Relaxed structures: Al0.625Ga0.375As0.5P0.5/AlP on GaP(110)

Each layer is strained to the substrate's lattice, and an alloy is one quasirandom cell.

Bulk Al0.625Ga0.375As0.5P0.5, strained in its (110) plane (10 Al, 8 As, 6 Ga and 8 P atoms), relaxed in r2SCAN+rVV10:
32
Lattice="7.6863 0 0 0 10.87 0 0 0 7.9663" pbc="T T T"
Ga 3.797 0.023 0.946
Ga 0.005 5.402 0.949
P 1.935 4.085 0.983
P 5.752 4.089 0.976
Al 3.84 5.449 0.99
P 1.941 9.474 0.98
As 5.751 9.475 0.981
Al 0.051 10.838 0.995
Al 5.765 2.788 2.935
Al 1.97 8.165 2.936
As 0.011 1.367 2.969
As 3.834 1.367 2.973
Ga 1.923 2.822 2.985
P 3.826 6.745 2.974
As 0.014 6.755 2.975
Al 5.713 8.119 2.984
Ga 0.003 0.017 4.978
Al 3.837 0.067 5.031
P 1.936 4.082 4.994
As 5.751 4.084 4.993
Al 0.049 5.447 5.032
Al 3.794 5.489 4.983
As 1.939 9.466 4.993
As 5.744 9.472 4.994
As 0.015 1.365 6.985
P 3.828 1.375 6.988
Ga 5.721 2.735 7.018
Ga 1.965 2.78 6.975
P 0.016 6.759 6.989
P 3.826 6.752 6.982
Al 1.924 8.121 7.02
Al 5.761 8.074 6.974

A superlattice of the two layers (52 Al, 16 As, 12 Ga and 48 P atoms), relaxed in r2SCAN:
128
Lattice="7.6863 0 0 0 10.87 0 0 0 31.4348" pbc="T T T"
Ga 0.006 5.415 0.949
Al 0.049 0.01 0.954
Ga 3.801 0.026 0.953
P 1.931 4.079 0.992
P 5.757 4.084 0.967
Al 3.841 5.45 0.993
P 1.93 9.49 0.964
As 5.763 9.491 0.978
Al 5.767 2.798 2.936
Al 1.967 8.179 2.923
As 0.013 1.376 2.958
As 3.835 1.377 2.979
Ga 1.923 2.834 3.002
As 0.016 6.765 2.975
P 3.825 6.757 2.969
Al 5.716 8.128 2.978
Ga 0.004 0.022 4.968
Al 3.839 0.074 5.032
P 1.937 4.098 5.004
As 5.751 4.096 4.992
Al 0.048 5.46 5.033
Al 3.796 5.504 4.983
As 1.942 9.472 4.987
As 5.744 9.478 4.991
As 0.016 1.371 6.979
P 3.829 1.384 6.988
Ga 5.723 2.745 7.017
Ga 1.965 2.79 6.978
P 0.016 6.771 6.99
P 3.828 6.765 6.983
Al 1.925 8.131 7.017
Al 5.762 8.086 6.976
Ga 3.798 0.031 8.912
P 1.936 4.096 8.95
P 5.753 4.099 8.942
Ga 0.006 5.413 8.915
P 1.941 9.483 8.944
Al 3.841 5.459 8.954
As 5.753 9.483 8.955
Al 0.051 10.848 8.96
As 0.012 1.377 10.936
As 3.835 1.377 10.939
Al 5.766 2.798 10.901
As 0.015 6.765 10.943
P 3.826 6.755 10.937
Al 1.971 8.174 10.9
Ga 1.925 2.834 10.951
Al 5.714 8.127 10.96
Ga 0.003 0.019 12.942
Al 3.839 0.077 12.995
P 1.937 4.098 12.959
As 5.751 4.098 12.955
Al 0.045 5.464 13.004
Al 3.799 5.508 12.95
As 1.943 9.472 12.958
As 5.742 9.477 12.975
Ga 1.964 2.775 14.924
As 0.009 1.358 14.954
P 3.834 1.366 14.962
Ga 5.722 2.741 14.974
P 0.007 6.776 14.967
P 3.835 6.774 14.951
Al 1.922 8.134 14.991
Al 5.763 8.119 14.987
P 1.927 4.076 16.894
P 5.758 4.077 16.914
Al 0.001 5.426 16.9
Al 3.841 5.436 16.9
P 1.93 9.491 16.917
P 5.755 9.491 16.907
Al 0.001 10.832 16.941
Al 3.84 10.869 16.895
P 3.843 1.345 18.835
Al 1.922 2.709 18.826
Al 5.762 2.711 18.839
P 3.843 6.78 18.844
P 7.684 6.78 18.838
Al 5.761 8.146 18.846
P 7.685 1.346 18.851
Al 1.924 8.141 18.851
P 1.92 4.061 20.768
P 5.764 4.062 20.778
Al 3.842 5.425 20.778
Al 7.685 5.428 20.775
P 1.92 9.5 20.783
P 5.764 9.501 20.78
Al 3.842 10.865 20.776
Al 7.685 10.866 20.787
P -0.001 1.349 22.721
P 3.842 1.347 22.713
Al 1.921 2.714 22.712
Al 5.763 2.712 22.717
P -0.001 6.779 22.713
P 3.842 6.778 22.715
Al 1.921 8.145 22.717
Al 5.763 8.144 22.713
P 5.763 9.499 24.646
P 1.921 4.063 24.653
P 5.763 4.064 24.655
Al -0.001 5.429 24.651
Al 3.842 5.429 24.655
P 1.921 9.497 24.654
Al -0.001 10.863 24.654
Al 3.842 10.864 24.651
P 3.843 1.345 26.589
P 7.685 1.346 26.59
Al 1.921 2.709 26.591
Al 5.764 2.711 26.592
P 3.843 6.78 26.594
P 7.685 6.782 26.587
Al 1.921 8.147 26.593
Al 5.764 8.148 26.582
P 1.921 4.06 28.53
P 5.765 4.06 28.532
Al 0.002 5.423 28.521
Al 3.84 5.421 28.529
P 1.92 9.501 28.53
P 5.765 9.501 28.515
Al 0.001 10.869 28.529
Al 3.841 10.865 28.528
Al 5.762 8.111 30.42
P 0.006 1.361 30.462
P 3.836 1.365 30.455
Al 1.922 2.726 30.481
Al 5.764 2.716 30.477
P 0.008 6.774 30.452
P 3.834 6.769 30.466
Al 1.924 8.142 30.461
